Relaxed structures: Fm-3m Xe(100) on Pbcm CaNb2O4(100)

4 cells of Xe(100) on 1 of CaNb2O4(100), with [001] along [001]; the film is strained by −3.0% and −4.7% in the plane and +4.7% along its normal. The learned potential PET-MAD placed the film on the substrate, for up to three pairs of terminations. DFT then relaxed up to 6 Å on each side of the interface, with the rest of the substrate held and the rest of the film rigid, and the same atoms of each slab alone.

The interface (Ca20Nb40O80Xe24), relaxed in r2SCAN+rVV10:
164
Lattice="5.8308 0 0 0 11.8797 0 0 0 60.48" pbc="T T F"
Nb 0 8.914 7.704
Nb 2.915 8.914 7.703
O 4.374 7.622 8.344
O 1.456 10.199 8.349
O 1.459 7.575 8.369
O 4.371 10.25 8.368
Ca 4.371 0.111 10.023
Ca 1.457 5.83 10.018
Nb 1.457 8.943 10.087
Nb 4.372 8.878 10.086
O 0.011 1.627 10.925
O 2.905 1.631 10.924
O 2.923 4.316 10.923
O 5.818 4.312 10.921
O 0.023 7.585 10.908
O 2.891 7.584 10.909
O 2.938 10.239 10.912
O 5.805 10.239 10.912
Nb 4.373 2.925 11.692
Nb 1.458 3.018 11.692
Ca 4.373 5.969 11.855
Ca 1.456 11.853 11.858
Nb 0 8.91 12.625
Nb 2.915 8.911 12.625
O 1.461 1.709 13.343
O 4.374 4.231 13.343
O 4.375 1.671 13.356
O 1.457 4.267 13.357
O 4.373 7.604 13.445
O 1.456 10.216 13.448
O 1.459 7.638 13.457
O 4.372 10.18 13.461
Nb 0 2.97 14.187
Nb 2.915 2.97 14.187
Ca 4.373 0.043 14.958
Ca 1.458 5.897 14.958
Nb 4.373 8.865 15.12
Nb 1.458 8.954 15.12
O 0.027 1.637 15.886
O 2.888 1.637 15.886
O 2.942 4.303 15.886
O 5.804 4.303 15.886
O 0.027 7.576 15.963
O 2.888 7.576 15.963
O 2.942 10.243 15.963
O 5.804 10.243 15.963
Nb 4.373 2.925 16.728
Nb 1.458 3.014 16.728
Ca 4.373 5.983 16.891
Ca 1.458 11.837 16.891
Nb 0 8.91 17.662
Nb 2.915 8.91 17.662
O 1.458 1.704 18.381
O 4.373 1.661 18.412
O 4.373 4.236 18.381
O 1.458 4.279 18.412
O 1.458 7.644 18.516
O 4.373 7.601 18.485
O 1.458 10.219 18.485
O 4.373 10.176 18.516
Nb 0 2.97 19.235
Nb 2.915 2.97 19.235
Ca 4.373 0.043 20.007
Ca 1.458 5.897 20.007
Nb 4.373 8.865 20.169
Nb 1.458 8.954 20.169
O 0.027 1.637 20.934
O 2.888 1.637 20.934
O 2.942 4.303 20.934
O 5.804 4.303 20.934
O 0.027 7.576 21.012
O 2.888 7.576 21.012
O 2.942 10.243 21.012
O 5.804 10.243 21.012
Nb 4.373 2.925 21.777
Nb 1.458 3.014 21.777
Ca 4.373 5.983 21.939
Ca 1.458 11.837 21.939
Nb 0 8.91 22.711
Nb 2.915 8.91 22.711
O 1.458 1.704 23.429
O 4.373 4.236 23.429
O 4.373 1.661 23.46
O 1.458 4.279 23.46
O 4.373 7.601 23.534
O 1.458 10.219 23.534
O 1.458 7.644 23.565
O 4.373 10.176 23.565
Nb 0 2.97 24.284
Nb 2.915 2.97 24.284
Ca 4.373 0.043 25.055
Ca 1.458 5.897 25.055
Nb 4.373 8.865 25.217
Nb 1.458 8.954 25.217
O 0.027 1.637 25.983
O 2.888 1.637 25.983
O 2.942 4.303 25.983
O 5.804 4.303 25.983
O 0.027 7.576 26.06
O 2.888 7.576 26.06
O 2.942 10.243 26.06
O 5.804 10.243 26.06
Nb 4.373 2.925 26.825
Nb 1.458 3.014 26.825
Ca 4.373 5.983 26.988
Ca 1.458 11.837 26.988
Nb 0 8.91 27.759
Nb 2.915 8.91 27.759
O 1.457 1.7 28.467
O 4.373 1.658 28.5
O 4.373 4.24 28.467
O 1.458 4.281 28.5
O 4.372 7.625 28.591
O 1.458 7.669 28.626
O 1.457 10.194 28.59
O 4.374 10.152 28.625
Nb 0 2.97 29.318
Nb 2.915 2.97 29.318
Ca 4.373 0.034 30.1
Ca 1.457 5.907 30.098
Nb 4.372 8.87 30.289
Nb 1.457 8.951 30.289
O 0.029 1.635 31.007
O 2.884 1.636 31.005
O 2.943 4.305 31.005
O 5.801 4.305 31.003
O 0.006 7.574 31.018
O 2.906 7.579 31.034
O 2.921 10.246 31.022
O 5.823 10.242 31.036
Nb 4.372 2.932 31.858
Nb 1.456 3.01 31.862
Ca 4.374 6.009 31.906
Ca 1.46 11.813 31.915
O 1.468 1.653 33.484
O 4.356 1.687 33.533
O 1.44 4.257 33.535
O 4.384 4.295 33.475
Nb 2.92 2.981 34.264
Nb 5.827 2.968 34.264
Xe 0.057 7.477 34.679
Xe 2.964 10.385 34.745
Xe 5.801 0.853 36.547
Xe 2.89 5.122 36.527
Xe 5.771 9.538 39.011
Xe 5.79 3.892 39.572
Xe 2.87 0.793 39.664
Xe 2.863 6.89 40.04
Xe 5.782 0.913 42.927
Xe 2.867 3.883 42.927
Xe 5.782 6.853 42.927
Xe 2.867 9.823 42.927
Xe 2.867 0.913 46.132
Xe 5.782 3.883 46.132
Xe 2.867 6.853 46.132
Xe 5.782 9.823 46.132
Xe 5.78 0.901 49.387
Xe 2.865 3.871 49.387
Xe 5.78 6.84 49.387
Xe 2.865 9.81 49.387
Xe 2.858 0.906 52.683
Xe 5.774 3.876 52.683
Xe 2.858 6.846 52.683
Xe 5.774 9.815 52.683

The strained slab of Fm-3m Xe(100) alone (Xe24), relaxed in r2SCAN+rVV10:
24
Lattice="5.8308 0 0 0 11.8797 0 0 0 30.24" pbc="T T F"
Xe 5.785 0.931 6.977
Xe 2.87 3.901 6.991
Xe 5.787 6.87 6.986
Xe 2.87 9.839 6.975
Xe 2.87 0.935 10.252
Xe 5.788 3.905 10.258
Xe 2.87 6.877 10.256
Xe 5.787 9.846 10.254
Xe 5.793 0.942 13.51
Xe 2.878 3.912 13.51
Xe 5.793 6.882 13.51
Xe 2.878 9.852 13.51
Xe 2.878 0.942 16.715
Xe 5.793 3.912 16.715
Xe 2.878 6.882 16.715
Xe 5.793 9.852 16.715
Xe 5.791 0.929 19.97
Xe 2.876 3.899 19.97
Xe 5.791 6.869 19.97
Xe 2.876 9.839 19.97
Xe 2.869 0.935 23.265
Xe 5.785 3.905 23.265
Xe 2.869 6.874 23.265
Xe 5.785 9.844 23.265

The interface (Ca20Nb40O80Xe24), relaxed in r2SCAN+rVV10:
164
Lattice="5.8308 0 0 0 11.8797 0 0 0 60.48" pbc="T T F"
Nb 1.459 8.869 7.815
Nb 4.375 8.962 7.815
O 2.969 7.565 8.487
O 5.784 7.565 8.486
O 0.051 10.262 8.491
O 2.867 10.26 8.492
Ca 4.377 5.954 9.583
Ca 1.462 11.871 9.59
Nb 0 8.913 10.232
Nb 2.916 8.912 10.232
O 1.456 1.699 10.988
O 4.37 1.692 11.024
O 4.369 4.249 10.988
O 1.453 4.255 11.021
O 1.458 7.647 11.049
O 4.374 7.618 11.044
O 1.457 10.205 11.048
O 4.372 10.175 11.056
Nb 2.914 2.973 11.747
Nb 5.829 2.974 11.747
Ca 4.374 0.062 12.536
Ca 1.458 5.883 12.535
Nb 1.457 8.948 12.727
Nb 4.373 8.873 12.726
O 0.023 1.648 13.451
O 2.896 1.648 13.452
O 2.937 4.294 13.453
O 5.81 4.294 13.454
O 0.022 7.573 13.549
O 2.896 7.572 13.55
O 2.937 10.247 13.552
O 5.809 10.247 13.553
Nb 4.373 2.925 14.304
Nb 1.458 3.014 14.304
Ca 4.373 5.983 14.467
Ca 1.458 11.837 14.467
Nb 0 8.91 15.238
Nb 2.915 8.91 15.238
O 1.458 1.704 15.957
O 4.373 1.661 15.988
O 4.373 4.236 15.957
O 1.458 4.279 15.988
O 1.458 7.644 16.092
O 4.373 7.601 16.061
O 1.458 10.219 16.061
O 4.373 10.176 16.092
Nb 0 2.97 16.811
Nb 2.915 2.97 16.811
Ca 4.373 0.043 17.583
Ca 1.458 5.897 17.583
Nb 4.373 8.865 17.745
Nb 1.458 8.954 17.745
O 0.027 1.637 18.51
O 2.888 1.637 18.51
O 2.942 4.303 18.51
O 5.804 4.303 18.51
O 0.027 7.576 18.588
O 2.888 7.576 18.588
O 2.942 10.243 18.588
O 5.804 10.243 18.588
Nb 4.373 2.925 19.353
Nb 1.458 3.014 19.353
Ca 4.373 5.983 19.515
Ca 1.458 11.837 19.515
Nb 0 8.91 20.287
Nb 2.915 8.91 20.287
O 1.458 1.704 21.006
O 4.373 1.661 21.036
O 4.373 4.236 21.006
O 1.458 4.279 21.036
O 1.458 7.644 21.141
O 4.373 7.601 21.11
O 1.458 10.219 21.11
O 4.373 10.176 21.141
Nb 0 2.97 21.86
Nb 2.915 2.97 21.86
Ca 4.373 0.043 22.631
Ca 1.458 5.897 22.631
Nb 4.373 8.865 22.794
Nb 1.458 8.954 22.794
O 0.027 1.637 23.559
O 2.888 1.637 23.559
O 2.942 4.303 23.559
O 5.804 4.303 23.559
O 0.027 7.576 23.636
O 2.888 7.576 23.636
O 2.942 10.243 23.636
O 5.804 10.243 23.636
Nb 4.373 2.925 24.401
Nb 1.458 3.014 24.401
Ca 4.373 5.983 24.564
Ca 1.458 11.837 24.564
Nb 0 8.91 25.335
Nb 2.915 8.91 25.335
O 1.458 1.704 26.054
O 4.373 1.661 26.085
O 4.373 4.236 26.054
O 1.458 4.279 26.085
O 1.458 7.644 26.189
O 4.373 7.601 26.159
O 1.458 10.219 26.159
O 4.373 10.176 26.189
Nb 0 2.97 26.908
Nb 2.915 2.97 26.908
Ca 4.373 0.043 27.68
Ca 1.458 5.897 27.68
Nb 4.373 8.865 27.842
Nb 1.458 8.954 27.842
O 0.022 1.635 28.592
O 2.893 1.635 28.592
O 2.937 4.305 28.592
O 5.808 4.305 28.592
O 0.027 7.596 28.7
O 2.889 7.596 28.7
O 2.942 10.223 28.7
O 5.804 10.223 28.7
Nb 4.373 2.936 29.416
Nb 1.457 3.004 29.416
Ca 4.373 6.018 29.605
Ca 1.458 11.802 29.605
Nb 0 8.91 30.434
Nb 2.915 8.91 30.434
O 1.456 1.71 31.07
O 4.372 1.678 31.091
O 4.372 4.23 31.07
O 1.456 4.262 31.09
O 4.374 7.623 31.143
O 1.458 10.197 31.143
O 1.458 7.642 31.193
O 4.373 10.177 31.194
Nb 2.914 2.97 31.918
Nb 5.83 2.97 31.918
Ca 4.375 0.038 32.547
Ca 1.454 5.902 32.546
O 2.972 1.626 33.592
O 5.771 1.637 33.597
O 0.057 4.304 33.596
O 2.857 4.314 33.592
Nb 1.462 2.932 34.338
Nb 4.366 3.008 34.338
Xe 1.438 7.51 35.645
Xe 4.353 10.318 35.65
Xe 1.444 1.023 36.764
Xe 4.357 4.923 36.76
Xe 4.353 1.481 39.72
Xe 1.438 4.472 39.719
Xe 4.351 7.51 39.771
Xe 1.435 10.326 39.781
Xe 1.436 1.492 42.92
Xe 4.351 4.461 42.92
Xe 1.436 7.431 42.92
Xe 4.351 10.401 42.92
Xe 4.351 1.492 46.126
Xe 1.436 4.461 46.126
Xe 4.351 7.431 46.126
Xe 1.436 10.401 46.126
Xe 1.433 1.479 49.381
Xe 4.349 4.449 49.381
Xe 1.433 7.419 49.381
Xe 4.349 10.389 49.381
Xe 4.342 1.484 52.676
Xe 1.427 4.454 52.676
Xe 4.342 7.424 52.676
Xe 1.427 10.394 52.676
